Relaxed structures: amorphous In65Zn25Si10 oxide

A learned potential made each cell by melting and quenching, and DFT then relaxed it at 0 K.

A cell of the glass, with its volume free (In26O57Si4Zn10), relaxed in r2SCAN+rVV10:
97
Lattice="10.7852 0 0 0 10.7852 0 0 0 10.7852" pbc="T T T"
O 3.662 0.098 0.204
Si 0.572 0.559 0.172
O 9.731 0.735 0.167
In 5.514 4.83 0.347
In 0.421 7.459 0.424
O 1.259 2.008 0.518
Zn 3.117 6.581 0.476
O 6.981 1.522 0.671
O 9.861 3.554 0.862
In 8.183 8.282 0.96
O 4.264 3.154 1.074
O 6.49 9.592 1.151
In 8.495 5.046 1.331
O 1.086 10.218 1.276
O 6.974 6.683 1.36
O 9.673 6.781 1.712
O 4.307 5.843 1.789
In 8.458 0.891 1.955
O 6.699 4.22 2.095
O 1.574 7.027 2.18
O 4.157 8.7 2.22
In 5.634 2.321 2.371
O 8.903 9.658 2.394
In 2.983 10.581 2.428
Zn 3.336 4.338 2.519
Si 5.582 9.444 2.513
In 0.402 2.925 2.55
Zn 0.057 10.09 2.815
O 5.136 0.198 2.958
In 5.891 6.392 3.145
O 10.125 1.24 3.172
O 2.132 1.548 3.158
O 9.718 4.431 3.324
O 7.341 1.916 3.473
O 1.702 4.283 3.546
In 0.07 6.2 3.53
Zn 2.959 7.605 3.557
O 6.428 8.544 3.607
O 4.445 3.309 3.93
Zn 8.128 3.711 4.094
In 8.474 8.92 4.323
O 2.692 9.499 4.367
O 4.284 6.324 4.604
O 10.584 9.578 4.571
O 7.029 5.306 4.68
O 9.186 7.073 4.731
In 2.602 2.661 4.883
O 1.429 6.997 4.969
In 10.084 0.816 5.31
In 6.875 1.237 5.375
In 5.277 4.53 5.536
O 8.714 2.49 5.618
O 8.222 10.479 5.613
Zn 2.544 5.775 5.832
Zn 3.769 10.209 5.808
O 0.674 2.452 5.92
In 1.209 8.861 5.968
In 8.041 6.382 6.301
O 5.515 10.734 6.318
O 3.159 1.273 6.38
O 5.967 2.762 6.356
O 3.471 4.257 6.561
O 0.264 10.64 6.96
In 9.825 3.41 7.052
O 9.803 5.481 7.159
O 2.816 9.284 7.305
O 6.633 5.258 7.432
O 7.158 7.854 7.469
O 0.017 7.866 7.624
In 1.496 1.396 7.724
In 4.747 1.873 7.735
O 1.632 5.708 7.694
In 6.673 9.844 7.768
Si 0.167 6.299 8.067
O 8.082 3.155 8.403
O 8.462 10.65 8.475
In 10.188 9.613 8.628
O 0.047 2.652 8.668
Si 6.899 4.249 8.687
In 3.283 4.646 8.694
Zn 5.79 7.162 8.682
O 3.002 2.427 8.86
O 6.059 0.824 8.955
O 5.44 3.594 9.069
O 5.247 9.012 9.207
In 3.15 9.409 9.361
O 1.101 10.751 9.51
In 8.051 1.497 9.648
O 10.629 5.958 9.637
O 4.538 6.1 9.633
O 7.362 5.032 10.057
In 0.482 3.932 10.218
O 2.173 7.869 10.229
O 9.679 8.627 10.376
O 2.323 4.745 10.587
Zn 5.58 10.678 10.598
Zn 3.204 2.028 10.761

A cell of the glass, with its volume free (In26O57Si4Zn10), relaxed in r2SCAN+rVV10:
97
Lattice="10.7537 0 0 0 10.7537 0 0 0 10.7537" pbc="T T T"
O 1.08 10.08 0.014
O 3.614 1.438 0.277
In 9.697 3.941 0.328
O 4.798 4.06 0.451
In 6.375 5.387 0.588
O 6.45 7.446 0.632
O 3.349 6.47 0.697
O 8.924 8.771 0.925
Zn 2.331 0.333 1.118
O 0.574 7.443 1.101
O 5.588 10.025 1.081
In 4.544 8.218 1.301
O 0.736 3.958 1.521
O 9.142 5.814 1.52
O 7.711 0.672 1.581
In 4.082 2.731 1.828
In 0.13 9.295 1.946
Zn 0.411 5.782 2.013
O 2.516 9.349 2.022
O 9.055 2.803 2.322
In 7.968 7.444 2.366
O 10.316 0.547 2.511
Zn 3.211 5.892 2.487
Si 8.812 1.204 2.614
O 6.763 5.627 2.715
O 2.388 1.717 2.755
In 0.507 2.607 3.033
In 6.073 10.618 2.973
Zn 8.412 4.529 3.135
O 5.265 1.735 3.319
O 4.276 7.437 3.315
O 3.939 4.274 3.353
O 1.593 5.835 3.613
O 9.616 8.255 3.607
O 6.868 8.771 3.659
Zn 2.982 8.884 3.81
O 8.074 0.706 4.018
Zn 5.723 4.688 4.07
In 3.474 1.27 4.531
O 9.573 5.283 4.478
O 4.449 9.992 4.559
O 7.273 3.683 4.671
O 1.287 8.643 4.702
O 10.264 2.582 4.84
In 0.109 6.849 4.846
In 2.822 4.916 5.144
In 5.515 7.771 5.054
In 8.458 9.419 5.051
O 1.66 0.398 5.223
In 6.734 1.827 5.326
O 4.846 5.716 5.573
O 2.534 2.962 5.792
Si 0.984 9.8 5.818
In 9.052 3.945 6.026
O 4.841 1.587 6.085
Zn 0.76 1.965 6.057
O 7.487 7.675 6.079
O 10.149 10.01 6.145
O 6.933 10.516 6.174
O 1.759 6.313 6.281
Zn 4.868 10.294 6.674
O 9.824 6.734 6.808
O 4.722 8.274 6.981
O 7.867 2.393 7.15
O 7.638 5.23 7.176
Si 8.248 6.775 7.233
O 1.71 9.366 7.212
Zn 5.605 5.248 7.258
Zn 2.86 7.75 7.259
O 10.735 3.851 7.482
In 3.448 2.246 7.646
O 0.993 1.416 7.921
In 7.754 0.381 7.956
In 0.621 5.961 8.069
O 3.843 0.316 8.159
O 4.886 3.654 8.182
Si 0.624 2.863 8.669
O 8.014 7.353 8.74
O 2.557 6.513 8.812
In 0.416 10.191 8.784
In 6.833 3.224 8.876
O 2.142 3.511 8.938
In 5.735 7.865 9.024
O 0.317 8.04 9.08
O 6.478 9.709 9.08
O 5.469 5.885 9.155
O 9.184 10.494 9.209
O 6.656 1.322 9.595
In 3.595 4.957 9.748
O 10.41 5.447 9.8
O 10.421 2.465 9.874
In 4.803 0.132 9.963
O 3.969 8.788 10.033
In 9.561 7.25 10.333
O 7.727 4.162 10.42
In 2.025 7.967 10.411
In 7.72 10.19 10.728

A cell of the glass, with its volume free (In26O57Si4Zn10), relaxed in r2SCAN+rVV10:
97
Lattice="10.7918 0 0 0 10.7918 0 0 0 10.7918" pbc="T T T"
O 8.4 9.557 0.079
O 7.492 2.435 0.334
In 9.412 4.993 0.268
In 1.542 7.052 0.321
O 0.169 8.662 0.259
O 1.963 0.358 0.36
In 0.159 1.323 0.361
Si 9.395 8.314 0.545
In 4.847 8.955 0.496
In 7.501 0.507 1.002
O 10.751 3.221 1.037
O 3.067 5.199 0.983
Zn 6.709 4.027 1.268
Zn 3.429 1.452 1.397
O 0.208 5.888 1.422
Zn 2.169 9.792 1.722
O 9.482 0.816 1.874
O 4.052 10.428 1.944
O 2.554 7.814 2.021
In 1.558 4.275 2.144
O 8.531 4.692 2.144
O 5.494 7.908 2.213
O 9.19 8.123 2.175
In 4.171 6.267 2.436
O 5.714 4.877 2.648
O 2.602 2.556 2.749
O 6.663 0.203 2.893
In 9.57 2.841 2.907
Zn 9.699 9.884 2.868
In 9.65 6.209 3.193
O 0.93 9.919 3.181
In 5.201 9.539 3.509
O 0.14 4.348 3.67
In 1.683 8.043 3.895
O 2.801 5.815 4.014
O 7.884 3.162 4.231
In 6.382 1.713 4.251
In 6.758 4.941 4.446
O 10.237 1.89 4.629
Zn 3.193 2.498 4.562
O 0.184 6.895 4.602
O 3.645 8.614 4.577
O 9.485 9.817 4.754
O 5.071 3.108 4.933
In 0.454 0.135 5.011
O 8.318 6.307 4.99
O 5.126 0.056 5.323
In 1.195 5 5.361
O 2.412 0.869 5.512
Zn 3.713 6.82 5.519
O 6.817 8.991 5.701
O 5.39 5.83 5.8
O 7.484 0.915 5.869
In 8.834 8.33 5.907
O 1.322 9.034 5.941
In 8.991 2.565 6.151
O 2.68 3.574 6.237
Si 6.476 10.512 6.258
In 3.376 9.908 6.357
O 10.533 4.224 6.689
O 1.99 6.548 6.669
Zn 6.021 7.421 6.811
In 4.823 4.024 6.863
O 7.566 4.027 6.942
O 0.055 0.827 7.033
Si 0.977 7.822 7.011
O 10.229 7.331 7.13
O 4.25 8.114 7.119
In 8.935 5.598 7.225
In 1.91 1.874 7.362
O 7.623 7.218 7.815
O 8.868 9.876 7.779
O 6.005 10.444 7.802
O 3.056 0.23 8.216
Si 9.73 0.416 8.163
O 8.779 1.741 8.232
O 5.563 2.592 8.184
O 1.51 8.401 8.403
Zn 0.542 4.42 8.574
O 4.371 5.229 8.559
In 3.339 7.072 8.658
In 7.44 3.194 9.036
O 1.667 2.926 9.117
O 9.455 4.519 9.083
In 7.275 9.286 9.064
In 4.779 0.994 9.203
O 10.609 0.201 9.5
O 1.757 5.728 9.467
Zn 1.68 9.925 9.571
Zn 7.02 6.519 9.697
O 5.807 7.939 9.725
In 3.287 4.092 9.958
O 7.047 4.802 10.321
O 3.107 8.395 10.31
O 8.839 7.011 10.545
O 5.964 10.603 10.472
O 4.213 2.381 10.711

A cell of the glass, with its volume free (In26O57Si4Zn10), relaxed in r2SCAN+rVV10:
97
Lattice="10.7169 0 0 0 10.7169 0 0 0 10.7169" pbc="T T T"
Si 0.655 0.637 0.103
O 6.596 1.85 0.111
In 9.714 5.388 0.313
O 3.791 2.328 0.428
O 6.268 4.551 0.552
Si 4.983 5.536 0.615
O 4.722 10.475 0.575
O 1.222 4.775 0.681
O 5.544 7.07 0.712
O 1.242 9.987 0.746
O 9.009 3.517 0.939
O 2.914 7.657 0.866
Si 7.003 7.823 0.892
O 0.073 7.058 0.986
O 0.753 1.712 1.321
O 8.127 6.75 1.352
In 2.209 3.218 1.54
Zn 7.123 3.195 1.668
O 3.952 5.201 1.847
In 4.243 8.875 1.853
O 6.569 8.965 1.963
In 4.653 1.364 2.119
In 1.901 6.33 2.085
In 9.941 2.359 2.635
O 9.625 9.69 2.556
In 9.593 7.626 2.673
O 8.077 1.605 2.78
In 0.977 10.004 2.956
O 3.059 10.525 2.975
O 5.888 3.211 3.18
O 0.639 3.69 3.234
O 3.277 2.699 3.269
In 7.719 10.176 3.317
O 1.117 7.919 3.356
O 5.723 0.379 3.621
O 4.215 8.107 3.798
In 4.358 4.535 3.875
O 2.408 5.526 4.036
O 9.495 6.043 4.049
O 0.326 1.012 4.063
O 7.865 8.202 4.233
In 6.969 2.118 4.631
Zn 5.982 7.737 4.613
In 1.77 2.4 4.686
Zn 0.284 5.008 4.728
Zn 7.791 5.366 4.697
In 4.129 10.226 4.808
O 5.861 5.743 4.866
In 2.364 7.403 5.019
O 8.02 0.367 5.305
O 8.211 3.593 5.433
Zn 9.904 0.333 5.534
O 0.003 9.259 5.535
In 9.311 7.762 5.739
O 3.126 1.274 5.959
O 4.216 3.693 6.049
O 5.52 9.116 5.989
O 0.836 3.615 6.072
O 2.793 9.156 6.089
O 5.723 1.501 6.237
O 0.534 6.517 6.245
O 8.119 6.196 6.624
Si 4.314 2.178 6.686
O 3.463 6.487 6.654
In 5.258 5.382 6.959
In 6.793 10.467 7.004
Zn 1.988 5.23 7.07
O 10.702 0.68 7.302
O 8.296 8.921 7.322
In 1.178 9.671 7.282
In 8.409 4.276 7.432
In 4.215 8.41 7.676
In 0.747 2.481 7.963
O 6.444 4.051 8.116
Zn 10.647 6.753 8.144
O 5.65 6.999 8.201
O 4.215 2.07 8.314
O 2.133 3.863 8.389
In 7.619 7.352 8.5
O 5.244 10.12 8.542
O 7.759 0.564 8.711
O 9.623 3.21 8.684
O 10.644 8.71 8.734
Zn 9.33 10.128 8.678
O 2.659 9.372 8.838
O 1.627 6.611 8.974
O 9.114 5.949 9.098
In 3.604 0.433 9.594
O 1.574 1.147 9.575
In 5.307 3.237 9.738
Zn 2.325 5.077 9.822
O 4.235 5.137 9.937
In 8.511 2.079 10.005
Zn 6.444 10.459 10.109
O 7.402 8.605 10.232
In 1.395 8.235 10.267
O 9.827 0.509 10.386

A cell of the glass, with its volume free (In26O57Si4Zn10), relaxed in r2SCAN+rVV10:
97
Lattice="10.8004 0 0 0 10.8004 0 0 0 10.8004" pbc="T T T"
O 2.717 6.546 0.007
Zn 9.502 7.533 0.087
In 4.679 7.516 0.227
O 1.288 0.707 0.344
O 5.771 2.374 0.388
O 3.138 3.446 0.521
O 9.363 0.174 0.573
O 0.264 4.145 0.74
In 7.388 9.878 0.799
In 10.468 2.069 0.945
O 4.263 0.372 0.972
O 8.448 2.925 1.093
O 5.411 5.498 1.28
O 9.049 6.012 1.378
In 1.572 7.694 1.452
O 6.144 8.323 1.523
Si 5.354 1.403 1.641
O 3.431 8.588 1.669
O 8.87 8.683 1.845
O 6.765 0.699 2.114
In 2.608 10.646 2.28
Zn 10.61 5.003 2.52
In 2.899 3.212 2.554
In 7.735 7.105 2.567
O 0.919 9.389 2.652
In 9.843 10.264 2.715
O 1.645 1.585 2.894
O 4.679 2.104 2.932
Si 5.466 5.233 2.868
O 9.791 1.467 3.014
O 0.762 6.649 2.999
In 7.941 2.564 3.083
O 6.526 4.123 3.422
In 4.698 8.375 3.393
O 4.038 4.781 3.503
O 5.933 6.617 3.584
O 1.397 4.13 3.678
O 9.51 3.895 3.825
O 3.683 10.199 4.057
In 0.311 2.434 4.404
O 8.706 6.942 4.447
O 6.264 9.331 4.42
In 0.069 7.981 4.527
O 3.223 7.481 4.654
O 9.475 9.613 4.693
In 2.255 5.672 4.797
O 7.051 1.88 4.966
In 5.264 0.203 5.247
In 5.286 3.599 5.161
Zn 9.347 5.221 5.161
In 7.755 8.525 5.546
Zn 2.814 9.159 5.618
O 0.33 6.213 5.685
O 9.509 1.47 6.021
O 4.44 1.94 5.963
O 0.999 9.148 6.049
O 3.413 4.524 6.149
Si 7.893 1.379 6.293
O 1.171 2.247 6.271
Zn 10.441 10.428 6.342
O 6.184 4.935 6.534
O 7.394 10.63 6.551
O 4.294 9.829 6.807
O 9.367 4.463 7.013
O 8.955 8.101 7.206
In 2.989 2.66 7.359
O 7.533 2.193 7.638
In 4.519 5.675 7.563
In 10.195 6.41 7.605
O 6.255 8.206 7.589
In 10.461 2.644 7.718
Zn 7.522 4.177 7.665
O 3.532 7.526 7.741
Si 4.706 8.701 7.891
O 9.943 10.724 8.257
In 8.014 9.727 8.359
O 1.093 5.926 8.608
O 3.652 1.265 8.801
O 3.777 4.225 8.844
O 1.411 2.902 8.891
Zn 7.227 6.971 9.037
Zn 2.078 7.463 9.121
O 9.016 6.194 9.354
O 5.491 6.288 9.487
O 4.552 9.093 9.484
O 9.606 2.622 9.627
O 7.133 4.08 9.591
O 6.826 0.132 9.76
Zn 4.833 0.213 9.755
In 7.601 2.034 9.982
O 8.016 8.532 10.044
In 0.035 10.296 10.035
In 1.856 4.626 10.053
Zn 2.576 1.827 10.235
In 5.141 4.231 10.416
O 0.56 8.311 10.396
In 9.019 4.552 10.643

A cell of the glass, with its volume free (In26O57Si4Zn10), relaxed in r2SCAN+rVV10:
97
Lattice="10.7724 0 0 0 10.7724 0 0 0 10.7724" pbc="T T T"
Si 5.732 6.528 0.052
Zn 10.032 7.071 0.083
O 9.649 5.105 0.263
O 6.561 5.141 0.382
O 2.539 1.307 0.612
In 8.882 1.724 0.583
In 3.677 3.04 0.696
O 4.223 6.412 0.673
O 6.499 7.826 0.683
O 0.089 2.256 0.844
O 1.118 6.769 0.833
O 3.812 9.434 0.971
In 0.658 4.488 1.165
In 1.873 8.722 1.171
O 5.401 1.501 1.42
Zn 8.166 4.762 1.487
O 9.127 8.218 1.457
O 8.235 10.769 1.553
O 8.127 2.908 2.232
In 4.357 0.003 2.342
In 1.211 1.248 2.346
O 4.565 4.006 2.316
Zn 6.215 2.878 2.465
O 1.003 9.984 2.541
In 7.448 7.594 2.593
In 9.714 9.837 2.726
O 2.108 4.671 2.827
In 3.855 6.088 2.795
O 2.665 7.763 3.029
O 8.126 5.744 3.139
O 10.6 3.882 3.191
O 3.023 1.442 3.383
O 5.676 6.994 3.541
O 10.238 0.956 3.771
Si 1.032 4.587 4.059
In 9.146 2.709 4.167
O 4.946 10.131 4.209
In 3.732 3.256 4.274
O 7.771 8.894 4.317
O 6.022 3.247 4.378
In 6.703 5.235 4.616
O 0.551 6.011 4.65
O 10.298 8.846 4.564
In 1.617 7.987 4.735
O 3.869 5.234 4.809
Zn 3.513 0.308 5.089
O 1.549 3.534 5.209
In 5.528 8.379 5.207
O 8.403 4.152 5.428
Si 8.915 8.695 5.501
O 1.975 10.039 5.472
Zn 9.609 5.626 5.602
In 0.098 0.11 5.789
O 4.106 1.922 5.901
Zn 6.076 2.626 6.138
O 3.623 7.892 6.104
O 6.123 6.397 6.217
O 8.813 7.252 6.222
O 9.931 1.933 6.286
O 9.188 9.854 6.637
In 4.164 5.869 6.771
O 0.977 7.765 6.773
O 6.542 8.878 6.979
In 0.67 3.198 7.14
O 10.698 5.186 7.299
O 6.762 1.441 7.4
O 5.08 3.987 7.405
In 2.616 9.257 7.481
Si 0.911 6.438 7.701
Zn 6.037 10.455 7.797
O 2.392 5.733 7.943
In 7.339 7.121 7.866
O 0.874 10.568 7.879
In 3.968 2.123 7.971
In 8.687 1.592 8.089
O 4.059 10.73 8.143
O 7.947 5.153 8.311
O 2.014 2.315 8.379
In 10.32 9.231 8.763
O 10.232 2.782 8.894
In 6.337 4.198 9.149
Zn 9.508 4.563 9.15
O 0.382 7.037 9.108
O 5.607 6.512 9.186
O 3.07 8.252 9.275
O 8.679 8.042 9.359
O 9.116 0.181 9.585
In 1.048 1.092 9.824
O 4.857 2.754 9.772
O 6.171 10.281 9.822
O 7.604 2.538 9.916
Zn 4.339 9.563 9.923
In 2.577 6.36 10.06
Zn 6.086 1.334 10.383
O 0.676 9.831 10.509
O 2.258 4.348 10.639
In 7.858 9.422 10.721
